Relaxed structures from a DFT study of randomly placed Si atoms on Co sites in Co (P63/mmc); 12.0 per 100 lattice sites, begun with parallel moments

They can include metastable forms, forms that only their symmetry keeps from distorting, and reference structures, such as a clean host or a free molecule. Many lattices were held, and may come from another functional. Learned potentials proposed many of the starting structures, and made any amorphous part.

A periodic cell (169 Co and 23 Si atoms, net moment 222.6 μB), relaxed in PBEsol with the lattice free:
192
Lattice="11.0319 2.1198 3.9337 4.94 -0.0038 -11.9023 -2.4535 12.7093 0.0108" pbc="T T T"
Co 4.929 1.413 -10.92
Co 7.371 1.408 -10.914
Co 6.151 3.527 -10.949
Co 4.941 5.642 -10.891
Co 6.107 7.749 -10.932
Co 3.697 7.762 -10.93
Co 4.94 9.894 -10.915
Co 3.711 11.989 -10.9
Co 8.613 4.935 -8.952
Co 7.392 7.098 -8.97
Co 9.819 7.096 -8.959
Co 3.699 0.735 -8.93
Co 6.156 0.702 -8.947
Co 4.937 2.833 -8.93
Co 7.374 2.835 -8.948
Co 9.833 2.835 -8.942
Co 12.276 2.824 -8.946
Co 3.688 4.962 -8.937
Co 6.157 4.962 -8.941
Co 11.046 4.963 -8.945
Co 2.457 7.111 -8.926
Co 4.923 7.067 -8.935
Co 3.725 9.176 -8.929
Co 6.132 9.183 -8.921
Si 8.618 9.227 -8.866
Co 11.089 9.175 -8.942
Co 2.489 11.326 -8.922
Co 4.927 11.294 -8.895
Co 7.392 11.301 -8.908
Co 9.84 11.31 -8.924
Co 6.148 13.416 -8.9
Si 8.611 13.41 -8.921
Co 4.925 1.419 -6.955
Co 7.384 1.424 -6.954
Co 6.162 3.535 -6.956
Co 8.606 3.534 -6.961
Co 11.06 3.544 -6.957
Co 13.504 3.519 -6.969
Co 4.933 5.655 -6.954
Co 7.386 5.659 -6.974
Co 9.834 5.665 -6.965
Co 12.277 5.65 -6.971
Co 11.034 7.739 -6.966
Co 3.714 7.774 -6.953
Co 6.159 7.762 -6.953
Co 13.485 7.817 -7.002
Si 12.225 9.865 -6.974
Co 13.493 11.967 -6.96
Co 12.296 14.129 -6.964
Co 9.83 1.426 -6.933
Co 3.715 3.535 -6.943
Co 14.722 5.621 -6.925
Co 2.475 5.65 -6.914
Co 8.602 7.765 -6.93
Co 2.5 9.912 -6.912
Co 4.927 9.888 -6.934
Co 7.381 9.891 -6.909
Co 9.815 9.895 -6.928
Co 1.252 12.02 -6.935
Co 3.71 12.011 -6.937
Co 6.157 12.005 -6.936
Co 8.605 12.007 -6.916
Co 11.071 11.986 -6.943
Co 9.842 14.107 -6.942
Co 3.702 0.729 -4.999
Co 6.162 0.713 -4.97
Co 2.484 2.836 -4.973
Co 4.95 2.816 -4.992
Co 7.394 2.832 -4.98
Co 9.844 2.842 -4.99
Co 12.289 2.825 -5.001
Co 3.744 4.931 -4.978
Co 6.182 4.949 -5.003
Co 11.047 4.949 -4.967
Co 8.615 4.956 -4.983
Co 13.506 4.953 -4.976
Co 2.532 7.059 -4.979
Co 4.93 7.076 -4.972
Co 7.404 7.066 -4.961
Co 9.827 7.07 -4.956
Si 12.289 7.073 -4.995
Co 1.262 9.236 -4.96
Co 3.709 9.201 -4.973
Co 6.159 9.184 -4.962
Co 8.609 9.181 -4.956
Co 11.073 9.215 -4.967
Co 0.009 11.311 -4.973
Co 2.494 11.313 -4.987
Co 4.933 11.311 -4.967
Co 7.39 11.292 -4.966
Co 9.83 11.294 -4.96
Co 6.158 13.427 -4.977
Co 8.607 13.42 -4.968
Co 11.051 13.458 -4.982
Co 1.27 4.967 -4.904
Si 12.281 11.392 -4.903
Si 1.28 12.021 -3.056
Co 2.458 1.393 -2.979
Co 4.942 1.373 -2.97
Co 7.375 1.433 -3.007
Si 1.264 3.422 -2.977
Si 3.766 3.407 -2.978
Co 6.165 3.525 -2.997
Co 8.592 3.543 -2.996
Co 13.502 3.549 -3.005
Si 11.049 3.552 -2.973
Co 2.634 5.601 -2.973
Si 5.04 5.665 -2.991
Co 7.402 5.67 -2.986
Co 9.814 5.672 -2.963
Co 12.288 5.669 -2.967
Si 0.135 5.764 -2.969
Co 1.266 7.771 -3.01
Co 6.153 7.771 -2.988
Co 8.602 7.78 -2.98
Co 11.073 7.769 -3.006
Si 3.631 7.856 -2.975
Co 0.018 9.893 -2.982
Co 2.444 9.916 -2.972
Co 4.924 9.889 -2.986
Co 7.364 9.865 -2.975
Co 9.833 9.895 -3.005
Co 12.323 9.923 -3.021
Co 3.705 12.015 -2.964
Si 6.135 12.003 -2.981
Co 8.603 12.014 -2.991
Co 11.032 12.043 -2.974
Co 7.387 14.12 -2.985
Co 9.819 14.125 -2.993
Co 1.205 4.902 -1.071
Co 4.874 7.041 -1.057
Si 11.186 9.272 -1.135
Co 3.621 0.612 -0.986
Co 1.195 0.71 -0.995
Co -0.035 2.813 -1.034
Co 2.452 2.798 -0.988
Co 4.915 2.789 -0.978
Co 7.36 2.822 -1.012
Co 9.81 2.83 -1.01
Co 12.269 2.838 -1.008
Co 3.693 4.896 -0.973
Co 6.147 4.947 -0.989
Co 8.556 4.947 -1.049
Co 11.037 4.985 -0.99
Co -0.054 7.007 -1.012
Co 2.398 7.039 -1.017
Co 7.391 7.109 -0.972
Co 9.879 7.163 -0.968
Co 1.21 9.136 -0.991
Co -1.256 9.152 -0.999
Co 3.621 9.182 -1
Si 6.003 9.183 -0.984
Si 8.601 9.201 -0.988
Si -0.122 11.216 -0.998
Co 2.346 11.286 -0.972
Co 4.87 11.297 -0.967
Co 7.345 11.282 -1.02
Co 9.833 11.322 -1.035
Si 3.69 13.404 -0.991
Co 6.15 13.394 -0.985
Co 8.584 13.395 -1.003
Co 9.862 9.879 0.844
Si 9.667 5.496 0.893
Si 3.649 7.691 0.879
Co 7.35 9.829 0.903
Co 4.915 1.399 0.987
Co 7.351 1.388 0.97
Co 3.666 3.513 0.982
Co 6.111 3.525 0.973
Co 8.553 3.465 0.966
Co 11.023 3.502 0.953
Co 2.436 5.615 0.961
Co 4.899 5.63 0.969
Co 7.314 5.636 0.978
Co 6.159 7.739 0.994
Co 2.454 9.822 1.007
Co 4.869 9.834 1.027
Co 3.685 11.991 0.981
Co 6.128 11.955 0.976
Co 8.584 11.973 0.956
Co 7.369 14.107 0.974
Co 9.818 14.128 0.96
Co 8.752 7.655 1.111
Si 1.246 11.986 1.075
Si 8.573 9.238 2.799
Co 9.784 2.815 2.95
Co 7.346 11.276 2.943
Co 8.532 13.393 2.95
Co 8.541 4.917 2.967
Co 7.343 7.063 2.972
Co 6.139 13.387 2.961
Si 9.817 6.974 3.107

A periodic cell (169 Co and 23 Si atoms, net moment 221.2 μB), relaxed in PBEsol with the lattice free:
192
Lattice="1.2499 -2.0868 11.8699 -11.0371 -6.3502 -0.038 6.1387 -10.6193 -3.9784" pbc="T T T"
Co -2.447 -15.562 -3.008
Co -4.891 -15.539 -3.018
Co -1.191 -13.487 -2.987
Co -3.665 -13.433 -3.035
Co 1.25 -13.438 -2.988
Co 0.018 -11.317 -2.982
Co 2.458 -11.338 -2.99
Co 4.902 -11.326 -2.988
Si 3.705 -9.201 -2.991
Co -7.555 -9.819 -1.394
Co -3.676 -16.25 -1.052
Co -4.898 -14.118 -1.055
Co -6.124 -11.979 -1.078
Co -4.94 -9.865 -1.083
Co -2.431 -9.894 -1.131
Co 0.019 -14.151 -1.007
Co -2.446 -14.141 -1.034
Co -3.675 -12.016 -1.012
Co -1.184 -12.028 -0.968
Co 1.245 -12.029 -1.003
Co 3.69 -12.035 -1.009
Co 0.021 -9.91 -0.97
Co 2.47 -9.914 -0.98
Co 4.915 -9.921 -1.004
Co -6.119 -7.773 -0.983
Co -3.684 -7.754 -1.01
Co -1.206 -7.765 -0.995
Co 1.237 -7.784 -0.999
Co 3.692 -7.78 -0.999
Co -2.451 -5.661 -1.015
Co -0.017 -5.679 -0.995
Co 2.467 -5.702 -0.992
Si 1.125 -3.629 -0.939
Co -2.423 -15.556 0.942
Si -4.892 -15.534 0.914
Co -6.136 -13.403 0.913
Co -3.666 -13.424 0.923
Co -7.365 -11.289 0.865
Co -4.922 -11.278 0.887
Co -2.441 -11.312 0.933
Co -8.605 -9.152 0.855
Si -6.169 -9.206 0.881
Co -3.645 -9.2 0.928
Co -1.202 -13.437 0.966
Co 1.239 -13.442 0.963
Co 0.008 -11.311 0.991
Co 2.459 -11.316 0.956
Co 4.923 -11.329 0.961
Co -1.253 -9.212 0.97
Co 1.242 -9.2 0.979
Co 3.681 -9.184 0.974
Co -4.887 -7.069 0.97
Si -2.449 -7.077 0.979
Co 0.004 -7.074 0.983
Co 2.453 -7.072 0.961
Co -9.82 -7.036 0.993
Co -7.338 -7.035 0.997
Co -3.687 -4.952 0.987
Co -1.224 -4.958 0.988
Co 1.224 -4.97 1.002
Co -6.112 -4.946 0.985
Co -2.456 -2.83 0.988
Co -0.026 -2.816 1.02
Si -3.732 -12.019 2.844
Co -7.39 -9.889 2.848
Co -3.685 -16.235 2.912
Co -1.218 -16.232 2.91
Co -4.921 -14.14 2.917
Co -2.424 -14.139 2.916
Co 0.013 -14.133 2.942
Co 2.467 -14.135 2.944
Co -6.149 -11.996 2.878
Co 6.164 -12.027 2.942
Co -4.919 -9.855 2.86
Co 4.926 -9.878 2.948
Co -8.584 -7.759 2.918
Co -6.113 -7.775 2.926
Co 1.239 -7.79 2.938
Co 3.687 -7.762 2.943
Co 2.475 -5.656 2.927
Co 1.229 -3.526 2.906
Co -1.229 -12.026 2.958
Co 1.215 -12.019 2.963
Si 3.69 -12.003 2.954
Co -2.484 -9.956 3.011
Co 0.006 -9.896 2.953
Co 2.46 -9.895 2.958
Co -3.674 -7.765 2.953
Co -1.225 -7.799 2.971
Co -4.899 -5.661 2.974
Co -2.444 -5.652 2.976
Co 0.009 -5.66 2.954
Co -7.353 -5.644 2.954
Co -3.672 -3.539 2.972
Co -1.231 -3.532 2.964
Co -0.002 -1.411 2.973
Co -3.643 -13.331 4.836
Co -4.84 -11.206 4.844
Si -6.231 -9.233 4.793
Co -3.655 -17.655 4.878
Si -4.863 -15.499 4.907
Co -2.439 -15.527 4.87
Si 0.02 -15.536 4.923
Co -6.104 -13.37 4.886
Co -1.185 -13.45 4.944
Co 1.264 -13.427 4.935
Co 3.711 -13.411 4.943
Co -7.319 -11.306 4.877
Co 2.467 -11.317 4.944
Co 4.942 -11.299 4.931
Co -8.629 -9.162 4.873
Co -1.184 -9.178 4.929
Co 1.255 -9.179 4.917
Co 3.706 -9.158 4.921
Si -3.577 -9.084 4.915
Co -7.352 -7.076 4.925
Co 0.017 -7.078 4.925
Co 2.475 -7.074 4.889
Co -9.806 -7.044 4.903
Co -2.416 -7.034 4.938
Co -3.667 -4.96 4.947
Co -6.127 -4.945 4.934
Co -1.227 -4.932 4.942
Si 1.24 -4.93 4.907
Co -2.446 -2.812 4.932
Co 0.004 -2.823 4.932
Co 0.043 -11.312 4.963
Co -4.931 -7.119 4.957
Si -2.291 -11.373 5.061
Co -4.88 -14.102 6.841
Si -2.493 -14.121 6.792
Co -7.348 -9.795 6.802
Co -4.909 -9.769 6.766
Co 2.435 -5.644 6.839
Co -3.658 -16.25 6.877
Co -1.186 -16.235 6.892
Co 0.049 -14.131 6.928
Co 2.487 -14.121 6.906
Co -6.09 -11.966 6.901
Co 1.274 -12.005 6.899
Co 3.715 -11.991 6.885
Co 6.178 -12.005 6.895
Co -3.688 -11.918 6.87
Co -2.422 -9.855 6.892
Co 0.02 -9.869 6.899
Co 2.488 -9.876 6.897
Co 4.934 -9.874 6.893
Co 3.706 -7.753 6.881
Co -8.6 -7.735 6.884
Co -3.622 -7.721 6.944
Co -1.208 -7.744 6.915
Si 1.265 -7.747 6.935
Co -4.889 -5.602 6.903
Co -2.434 -5.623 6.925
Co 0.009 -5.61 6.925
Co -1.204 -3.513 6.926
Co 1.241 -3.509 6.942
Si -6.125 -7.718 6.992
Co -1.189 -12.054 7.154
Si -7.502 -11.175 8.62
Co -4.84 -15.535 8.839
Si -6.064 -13.555 8.789
Co -3.558 -13.346 8.796
Si -4.879 -11.184 8.785
Co 2.542 -11.271 8.895
Si -2.423 -11.186 8.882
Si 0.228 -11.19 8.895
Co -6.14 -9.216 8.91
Co -3.673 -9.155 8.873
Co -1.18 -9.16 8.885
Co 3.72 -9.2 8.875
Co -8.583 -9.113 8.864
Co 1.311 -9.111 8.902
Co -4.877 -7.052 8.912
Co -7.337 -7.037 8.9
Co -2.417 -7.05 8.903
Co 0.032 -7.037 8.905
Co 2.548 -7.001 8.926
Co -3.656 -4.921 8.899
Co -1.218 -4.92 8.901
Co 1.231 -4.92 8.909
Co 0.032 -2.799 8.919
Si -1.129 -13.565 8.965
Co -8.569 -7.699 10.849
Si -7.318 -9.706 10.898
Co -6.104 -7.694 10.863
Co -3.656 -7.743 10.867
Co -4.877 -5.627 10.887
Co -2.422 -5.622 10.873
Co -0.011 -5.634 10.881
Co -1.187 -3.506 10.876
Co 1.28 -3.518 10.901

A periodic cell (169 Co and 23 Si atoms, net moment 221.3 μB), relaxed in PBEsol with the lattice free:
192
Lattice="-4.9183 8.4845 7.9151 -4.9075 -8.4818 7.9189 9.8129 -0.008 7.9089" pbc="T T T"
Co -1.268 0.698 2.947
Co 1.245 0.701 2.888
Co -0.026 -1.402 3.006
Co 0.035 -2.868 4.937
Co -2.452 -2.815 4.949
Si -1.207 -0.754 4.921
Si 1.354 -0.716 4.894
Co 3.712 -0.717 4.919
Co 0.017 1.339 4.894
Co 2.48 1.41 4.904
Co -1.234 3.496 4.913
Co -2.483 1.349 4.974
Co -2.563 -1.269 6.833
Si 0.047 2.792 6.825
Co -2.474 -5.631 6.933
Co -3.675 -3.524 6.921
Co -1.247 -3.486 6.917
Co 1.228 -3.534 6.947
Co -0.013 -1.398 6.889
Co 2.457 -1.432 6.925
Co 4.904 -1.421 6.912
Co -1.19 0.729 6.935
Co 1.246 0.685 6.911
Co 3.692 0.698 6.903
Co 6.136 0.699 6.912
Co 2.461 2.805 6.901
Co -2.412 2.864 6.947
Co -1.213 4.923 6.921
Co -3.672 4.956 6.924
Si -3.654 0.893 7.037
Co 4.898 -2.863 8.847
Co -4.877 -7.048 8.908
Si -2.376 -6.986 8.903
Si 1.214 -4.952 8.91
Co -1.25 -4.913 8.901
Si -3.737 -4.829 8.906
Co -4.952 -2.821 8.942
Co -2.458 -2.765 8.881
Co -0.018 -2.807 8.899
Co 2.459 -2.825 8.914
Co -3.693 -0.662 8.934
Co -1.241 -0.712 8.873
Co 1.211 -0.7 8.883
Co 3.664 -0.712 8.874
Co 6.134 -0.734 8.87
Co 8.548 -0.706 8.897
Co -0.007 1.44 8.887
Co 2.446 1.403 8.87
Co 4.896 1.403 8.879
Co 7.358 1.398 8.902
Co -3.677 3.544 8.912
Co 1.192 3.519 8.879
Co 3.648 3.527 8.896
Co -4.972 5.583 8.861
Co 0.022 5.61 8.896
Co -2.465 5.678 8.884
Si -3.848 7.661 8.909
Co -4.927 1.427 8.97
Co -2.433 1.433 8.972
Si -1.292 3.563 8.982
Si 4.861 -1.561 10.771
Si -3.71 5.008 10.805
Co -2.447 7.095 10.819
Co -1.222 -7.794 10.851
Co -4.923 -5.653 10.888
Co -0.002 -5.657 10.891
Co 2.445 -5.662 10.874
Co -2.461 -5.634 10.877
Co 3.646 -3.564 10.901
Co 6.157 -3.571 10.87
Co -6.169 -3.53 10.89
Co -3.684 -3.512 10.899
Co -1.24 -3.515 10.87
Co 1.223 -3.519 10.88
Co -4.915 -1.409 10.892
Co -2.46 -1.393 10.881
Co -0.004 -1.402 10.872
Co 2.462 -1.398 10.879
Co 7.325 -1.437 10.867
Co -6.134 0.709 10.916
Co -3.698 0.711 10.906
Co -1.216 0.719 10.884
Co 1.203 0.711 10.87
Co 6.055 0.657 10.866
Si 3.62 0.777 10.895
Co -0.011 2.831 10.897
Co 2.432 2.848 10.862
Co 4.89 2.832 10.879
Co 7.329 2.784 10.892
Co -6.182 4.94 10.904
Co 1.224 4.927 10.869
Co -1.216 4.953 10.907
Co 3.685 4.956 10.88
Co 0.028 7.049 10.902
Co -4.893 2.849 10.972
Co -2.485 2.855 10.961
Co 0.005 -7.076 12.841
Co -3.681 -4.967 12.814
Co -1.228 -4.959 12.84
Co 1.219 -4.95 12.84
Co -0.008 -2.83 12.839
Co 4.932 -2.823 12.849
Co 1.228 -0.703 12.834
Co 3.748 -0.711 12.823
Si 6.085 -0.709 12.776
Co 1.231 3.512 12.847
Co 3.684 3.53 12.833
Co -2.48 5.61 12.835
Co 2.438 5.654 12.823
Co 4.919 5.655 12.818
Co 2.464 -7.076 12.855
Si 3.693 -4.94 12.86
Co 6.15 -4.936 12.877
Co -7.355 -2.831 12.878
Co -4.915 -2.844 12.865
Co -2.456 -2.829 12.853
Co 2.423 -2.797 12.874
Co -6.136 -0.707 12.887
Co -3.683 -0.72 12.866
Co -1.23 -0.706 12.861
Co -7.366 1.419 12.928
Co -4.927 1.39 12.895
Co -2.453 1.38 12.879
Co 0.003 1.415 12.854
Co 2.461 1.41 12.881
Co 4.911 1.432 12.909
Co -1.215 3.533 12.867
Co 6.143 3.512 12.881
Co -6.174 3.555 12.89
Co -0.004 5.647 12.856
Co 1.225 7.782 12.858
Si -3.686 3.475 12.966
Co -0.04 -5.689 14.83
Co 4.883 -5.633 14.84
Co -1.247 -3.556 14.826
Si 1.153 -3.633 14.849
Co -3.665 -3.541 14.824
Co 3.599 -3.489 14.832
Co -4.888 -1.433 14.819
Co -2.435 -1.422 14.838
Co 0.009 -1.44 14.839
Si 2.397 -1.297 14.825
Co -3.677 0.693 14.847
Co -1.221 0.683 14.844
Co 1.243 0.749 14.84
Co 1.21 4.931 14.813
Co -1.236 4.955 14.821
Si 3.665 5.002 14.76
Co 2.431 7.077 14.823
Co 4.879 7.065 14.813
Co 3.666 -7.77 14.85
Co 2.456 -5.67 14.85
Si 4.915 -1.506 14.907
Co -7.359 -1.409 14.867
Co -8.593 0.694 14.894
Co -6.15 0.69 14.878
Co 3.723 0.657 14.856
Co -4.93 2.828 14.866
Co -2.453 2.807 14.878
Si -0.014 2.816 14.856
Co 2.467 2.833 14.866
Co 4.872 2.899 14.874
Co 1.219 -4.975 16.844
Co 3.648 -4.95 16.822
Co -2.46 -2.838 16.812
Co -0.011 -2.837 16.834
Co 2.416 -2.823 16.818
Si -5.988 -0.802 16.83
Co -3.642 -0.72 16.815
Co -1.243 -0.712 16.82
Co 1.207 -0.699 16.821
Co 3.672 -0.727 16.846
Co -4.892 1.407 16.825
Co -2.462 1.394 16.827
Co -0.012 1.407 16.829
Co 2.453 1.392 16.827
Co -1.228 3.539 16.844
Co 1.203 3.522 16.831
Co 2.431 5.624 16.797
Si 3.669 3.468 16.919
Co 1.224 -3.558 18.802
Co -2.453 -1.421 18.797
Co -0.005 -1.416 18.796
Co 2.449 -1.42 18.811
Co -3.667 0.698 18.803
Co -1.23 0.692 18.807
Si 1.221 0.706 18.8
Co -0.014 2.826 18.805
Co 2.424 2.81 18.838
Co -1.233 -0.712 20.776
Co 1.224 -0.699 20.814
Co 0.001 1.404 20.809
